Relaxed structures: P63/mmc Tc(10-10) on Fm-3m MgO(100)

3 cells of Tc(10-10) on 4 of MgO(100), with [0001] along [001]; the film is strained by +2.1% and −4.4% in the plane and +1.4% along its normal. The learned potential PET-MAD placed the film on the substrate, for up to three pairs of terminations. DFT then relaxed up to 6 Å on each side of the interface, with the rest of the substrate held and the rest of the film rigid, and the same atoms of each slab alone.

The interface (Mg36O36Tc30), relaxed in r2SCAN+rVV10:
102
Lattice="2.9591 2.9591 0 -5.9181 5.9181 0 0 0 43.2" pbc="T T F"
O 1.477 1.479 6.835
O -1.482 4.438 6.835
O 1.477 4.438 6.835
O -1.482 7.397 6.835
Mg -0.003 2.959 6.851
Mg 2.956 2.959 6.851
Mg -2.962 5.918 6.851
Mg -0.003 5.918 6.851
Mg 1.477 1.479 8.939
Mg -1.482 4.439 8.939
Mg 1.477 4.439 8.939
Mg -1.482 7.397 8.939
O -0.003 2.958 8.958
O 2.956 2.958 8.958
O -2.962 5.918 8.958
O -0.003 5.918 8.958
Mg -0.002 2.959 11.034
Mg 2.957 2.959 11.034
Mg -2.961 5.918 11.034
Mg -0.002 5.918 11.034
O 1.478 1.479 11.051
O -1.481 4.438 11.051
O 1.478 4.438 11.051
O -1.481 7.397 11.051
O 0 0 13.134
Mg -1.48 1.48 13.134
Mg 1.48 1.48 13.134
O -2.959 2.959 13.134
O 0 2.959 13.134
Mg -4.439 4.439 13.134
Mg -1.479 4.439 13.134
O -2.959 5.918 13.134
Mg 0 0 15.226
O -1.48 1.48 15.226
O 1.48 1.48 15.226
Mg -2.959 2.959 15.226
Mg 0 2.959 15.226
O -4.439 4.439 15.226
O -1.479 4.439 15.226
Mg -2.959 5.918 15.226
O 0 0 17.319
Mg -1.48 1.48 17.319
Mg 1.48 1.48 17.319
O -2.959 2.959 17.319
O 0 2.959 17.319
Mg -4.439 4.439 17.319
Mg -1.479 4.439 17.319
O -2.959 5.918 17.319
Mg 0 0 19.425
O -1.482 1.482 19.415
O 1.479 1.48 19.421
Mg -2.959 2.959 19.418
Mg 0.002 2.957 19.414
O -4.437 4.437 19.415
O -1.48 4.439 19.416
Mg -2.962 5.921 19.414
O 0 0 21.519
Mg -1.475 1.476 21.523
Mg 1.48 1.48 21.527
O -2.959 2.959 21.538
O -0.011 2.97 21.516
Mg -4.443 4.443 21.523
Mg -1.48 4.439 21.488
O -2.948 5.908 21.515
O -4.433 4.433 23.549
O -1.486 1.486 23.55
Mg 0 2.959 23.581
Mg -2.96 5.919 23.581
O 1.479 1.479 23.703
Mg -2.959 2.959 23.718
Mg 0 0 23.753
O -1.48 4.439 23.814
Tc -1.488 4.448 26.032
Tc 0.528 2.432 26.324
Tc -3.501 6.461 26.322
Tc -1.984 1.984 26.922
Tc -3.922 3.922 26.917
Tc -5.914 5.914 27.047
Tc -0.519 3.478 28.483
Tc -2.459 5.418 28.483
Tc 1.471 1.488 28.601
Tc -1.007 1.007 29.315
Tc -2.964 2.964 29.274
Tc -4.919 4.919 29.318
Tc 0.484 2.475 30.94
Tc -1.486 4.445 30.936
Tc -3.457 6.415 30.94
Tc -0.005 0.004 31.679
Tc 0.981 4.936 31.679
Tc -0.991 6.909 31.679
Tc 1.474 1.487 33.301
Tc -0.499 3.459 33.301
Tc -2.472 5.432 33.301
Tc -0.992 0.994 34.118
Tc -2.965 2.966 34.118
Tc -4.937 4.939 34.118
Tc 0.492 2.471 35.676
Tc -1.481 4.444 35.676
Tc -3.453 6.417 35.676
Tc -0.001 0.011 36.379
Tc -1.974 1.983 36.379
Tc -3.946 3.956 36.379

The strained slab of P63/mmc Tc(10-10) alone (Tc30), relaxed in r2SCAN+rVV10:
30
Lattice="2.9591 2.9591 0 -5.9181 5.9181 0 0 0 24" pbc="T T F"
Tc 0.486 2.468 6.992
Tc -1.486 4.441 6.992
Tc -3.459 6.414 6.992
Tc 2.952 2.961 7.669
Tc 0.98 4.934 7.669
Tc -0.993 6.907 7.669
Tc 1.472 1.482 9.239
Tc -0.5 3.455 9.239
Tc -2.473 5.428 9.239
Tc 1.966 3.948 10.002
Tc -0.007 5.921 10.002
Tc -1.98 7.893 10.002
Tc 0.486 2.469 11.649
Tc -1.487 4.441 11.649
Tc -3.46 6.414 11.649
Tc 2.952 2.961 12.387
Tc 0.98 4.934 12.387
Tc -0.993 6.906 12.387
Tc 1.472 1.484 14.01
Tc -0.501 3.457 14.01
Tc -2.473 5.429 14.01
Tc 1.966 3.95 14.827
Tc -0.007 5.923 14.827
Tc -1.98 7.896 14.827
Tc 0.49 2.469 16.385
Tc -1.482 4.442 16.385
Tc -3.455 6.414 16.385
Tc -0.003 0.008 17.088
Tc -1.975 1.981 17.088
Tc -3.948 3.953 17.088
